Computed properties of Y3ScP4 (Pm-3m)

This crystal was modelled from Y3InN4 (Pm-3m; itself a randomly generated crystal) by replacing N by P, then replacing In by Sc.

How was it computed?
r2SCAN: meta-GGA DFT (VASP), gave the structure
PBEsol: plane-wave DFT (VASP), relaxed for itself
PET-MAD-S 1.6: machine-learned potential, relaxed for itself

Computing times, on virtual CPUs of a shared Intel Xeon server
Method | k-points | One run
r2SCAN (VASP) | 6×6×6 | not given
PBEsol (VASP) | 6×6×6 | not given
MS2 (GPAW) | 6×6×6 | 5.2 min on 2 CPUs
HSEsol (VASP) | 4×4×4 | not given
PET-MAD-S 1.6 | n/a | under 1 s on 1 CPU
One run is the wall time to compute the 8-atom cell from scratch, at fixed geometry with those k-points, plus any analysis of its bands, orbitals and charges, which differs between methods.

The formation energy's elemental references include orthorhombic P.

Where are the atoms?
data_Y3ScP4
_symmetry_space_group_name_H-M 'Pm-3m'
_symmetry_Int_Tables_number 221
_cell_length_a 5.603
_cell_length_b 5.603
_cell_length_c 5.603
_cell_angle_alpha 90
_cell_angle_beta 90
_cell_angle_gamma 90
loop_
_atom_site_label
_atom_site_fract_x
_atom_site_fract_y
_atom_site_fract_z
P1 0 0.5 0.5
P2 0 0 0
Y1 0 0 0.5
Sc1 0.5 0.5 0.5

Y has 6 P at 2.80 Å; Sc has 6 P at 2.80 Å.

What is known of its stability?
At 0 K, PBEsol finds no imaginary vibration at the zone centre.

What does the calculation predict?
Property | r2SCAN | PBEsol | PET-MAD-S 1.6
Formation energy (eV/atom) | −1.805 | −1.613 | −1.808
Volume per atom (Å³) | 21.98 | 21.09 | 22.05
Bulk modulus (GPa) | 92 | 93 | 83
Shear modulus (GPa) | 65 | 63 | 61
Debye temperature from elasticity (K) | 466 | 458 | 453
Highest TO phonon at Γ (cm⁻¹) | n/a | 309 | 289

It has no band gap in r2SCAN.